Relaxed structures from a DFT study of the gas-phase abstraction ZrF4 + SiH3 → ZrF3 + SiH3F

They can include metastable forms and fragments. Learned potentials proposed many of the starting structures.

The products' complex (4 F, 3 H, 1 Si and 1 Zr atoms, doublet), relaxed in ωB97X-D3(BJ):
9
pbc="F F F"
Zr -0.498 0.694 1.696
F 0.233 0.761 -0.573
F -0.652 -1.121 0.994
F 1.042 1.827 1.889
F -1.696 0.92 3.169
Si 0.359 -0.544 -1.584
H 0.908 0.038 -2.828
H 1.301 -1.495 -0.97
H -0.997 -1.081 -1.792

The reactants' complex (4 F, 3 H, 1 Si and 1 Zr atoms, doublet), relaxed in ωB97X-D3(BJ):
9
pbc="F F F"
Zr 1.153 -0.641 -0.758
F 1.942 0.079 0.826
F 0.464 0.695 -1.937
F -0.081 -2.058 -0.415
F 2.589 -1.453 -1.708
Si -1.289 0.719 0.85
H -0.933 2.153 0.99
H -2.487 0.499 0.003
H -1.358 0.008 2.15
